Relaxed surfaces of WSi2 (I4/mmm)

Miller indices refer to the conventional cell with roughly a = 3.2 Å, c = 7.8 Å. A slab's termination, or an adsorbate's site, needn't be the most stable one. Unless it was free, the lattice is the bulk crystal's, which may come from another functional.

A (101) slab (6 Si and 3 W atoms), relaxed in RPBE:
9
Lattice="3.243 0 0 -1.6215 4.2685 0 0 0 22.7472" pbc="T T F"
Si 1.622 0.506 7.475
W 1.622 2.98 8.458
Si 0 1.186 9.331
Si 0 3.634 10.363
W 1.622 1.805 11.374
Si 1.622 4.243 12.384
Si 0 2.423 13.416
W 1.622 0.629 14.29
Si 1.622 3.103 15.272

A (101) slab with C added as an adsorbate (1 C, 18 Si and 9 W atoms), relaxed in RPBE with the first 15 atoms held:
28
Lattice="-4.8646 4.2685 0 -4.8646 -4.2685 0 0 0 22.7472" pbc="T T F"
Si -8.108 0.506 6.225
Si -4.865 0.506 6.225
Si -1.622 0.506 6.225
W -6.486 -1.288 7.208
W -3.243 -1.288 7.208
W -4.865 2.98 7.208
Si -4.865 -3.082 8.081
Si -6.486 1.186 8.081
Si -3.243 1.186 8.081
Si -8.108 -0.634 9.113
Si -4.865 -0.634 9.113
Si -1.622 -0.634 9.113
W -6.486 -2.464 10.124
W -3.243 -2.464 10.124
W -4.865 1.805 10.124
Si -6.489 -0.02 11.123
Si -3.24 -0.019 11.133
Si -4.869 4.239 11.122
Si -4.88 -1.846 12.098
Si -6.483 2.454 12.084
Si -3.204 2.419 12.2
W -8.032 0.636 13.083
W -4.92 0.634 13.088
W -1.609 0.573 13.08
Si -4.871 3.085 13.979
Si -3.273 -1.171 14.072
C -6.614 0.028 14.302
Si -5.703 -1.573 14.471

A (101) slab with C added as an adsorbate (1 C, 18 Si and 9 W atoms), relaxed in RPBE with the first 15 atoms held:
28
Lattice="-4.8646 4.2685 0 -4.8646 -4.2685 0 0 0 22.7472" pbc="T T F"
Si -8.108 0.506 6.225
Si -4.865 0.506 6.225
Si -1.622 0.506 6.225
W -6.486 -1.288 7.208
W -3.243 -1.288 7.208
W -4.865 2.98 7.208
Si -4.865 -3.082 8.081
Si -6.486 1.186 8.081
Si -3.243 1.186 8.081
Si -8.108 -0.634 9.113
Si -4.865 -0.634 9.113
Si -1.622 -0.634 9.113
W -6.486 -2.464 10.124
W -3.243 -2.464 10.124
W -4.865 1.805 10.124
Si -6.491 -0.026 11.137
Si -4.86 4.243 11.137
Si -3.243 -0.027 11.151
Si -4.89 -1.836 12.122
Si -6.461 2.433 12.122
Si -3.243 2.405 12.158
W -8.108 0.621 13.12
W -4.892 0.614 13.052
W -1.594 0.614 13.052
Si -3.243 -1.1 13.959
Si -6.402 -1.251 14.189
Si -4.949 3.017 14.189
C -8.108 -0.54 14.691

A (101) slab (18 Si and 9 W atoms), relaxed in RPBE with the first 15 atoms held:
27
Lattice="-4.8646 4.2685 0 -4.8646 -4.2685 0 0 0 22.7472" pbc="T T F"
Si -8.108 0.506 6.225
Si -4.865 0.506 6.225
Si -1.622 0.506 6.225
W -6.486 -1.288 7.208
W -3.243 -1.288 7.208
W -4.865 2.98 7.208
Si -4.865 -3.082 8.081
Si -6.486 1.186 8.081
Si -3.243 1.186 8.081
Si -8.108 -0.634 9.113
Si -4.865 -0.634 9.113
Si -1.622 -0.634 9.113
W -6.486 -2.464 10.124
W -3.243 -2.464 10.124
W -4.865 1.805 10.124
Si -6.487 -0.025 11.134
Si -3.243 -0.025 11.133
Si -4.865 4.243 11.134
Si -4.865 -1.844 12.167
Si -6.486 2.424 12.168
Si -3.242 2.426 12.169
W -8.108 0.63 13.038
W -4.863 0.631 13.038
W -1.623 0.63 13.038
Si -6.484 -1.168 14.028
Si -3.244 -1.168 14.027
Si -4.865 3.1 14.026

A (101) slab with O added as an adsorbate (1 O, 18 Si and 9 W atoms), relaxed in RPBE with the first 15 atoms held:
28
Lattice="-4.8646 4.2685 0 -4.8646 -4.2685 0 0 0 22.7472" pbc="T T F"
Si -8.108 0.506 6.225
Si -4.865 0.506 6.225
Si -1.622 0.506 6.225
W -6.486 -1.288 7.208
W -3.243 -1.288 7.208
W -4.865 2.98 7.208
Si -4.865 -3.082 8.081
Si -6.486 1.186 8.081
Si -3.243 1.186 8.081
Si -8.108 -0.634 9.113
Si -4.865 -0.634 9.113
Si -1.622 -0.634 9.113
W -6.486 -2.464 10.124
W -3.243 -2.464 10.124
W -4.865 1.805 10.124
Si -6.482 -0.028 11.122
Si -3.247 -0.028 11.123
Si -4.865 4.252 11.137
Si -6.47 2.44 12.144
Si -3.259 2.44 12.143
Si -4.865 -1.839 12.175
W -8.079 0.621 13.027
W -1.651 0.622 13.026
W -4.865 0.648 13.158
Si -6.501 -1.197 14.052
Si -3.228 -1.198 14.052
Si -4.865 3.341 14.172
O -4.864 1.821 14.839

A (101) slab with O added as an adsorbate (1 O, 18 Si and 9 W atoms), relaxed in RPBE with the first 15 atoms held:
28
Lattice="-4.8646 4.2685 0 -4.8646 -4.2685 0 0 0 22.7472" pbc="T T F"
Si -8.108 0.506 6.225
Si -4.865 0.506 6.225
Si -1.622 0.506 6.225
W -6.486 -1.288 7.208
W -3.243 -1.288 7.208
W -4.865 2.98 7.208
Si -4.865 -3.082 8.081
Si -6.486 1.186 8.081
Si -3.243 1.186 8.081
Si -8.108 -0.634 9.113
Si -4.865 -0.634 9.113
Si -1.622 -0.634 9.113
W -6.486 -2.464 10.124
W -3.243 -2.464 10.124
W -4.865 1.805 10.124
Si -6.485 -0.023 11.134
Si -3.243 -0.02 11.146
Si -4.866 4.246 11.134
Si -3.243 2.422 12.129
Si -4.864 -1.844 12.153
Si -6.487 2.424 12.153
W -8.108 0.646 13.024
W -4.88 0.618 13.06
W -1.606 0.618 13.059
Si -3.243 -1.165 14.011
Si -6.533 -1.204 14.13
Si -4.818 3.065 14.13
O -8.107 -0.649 14.865
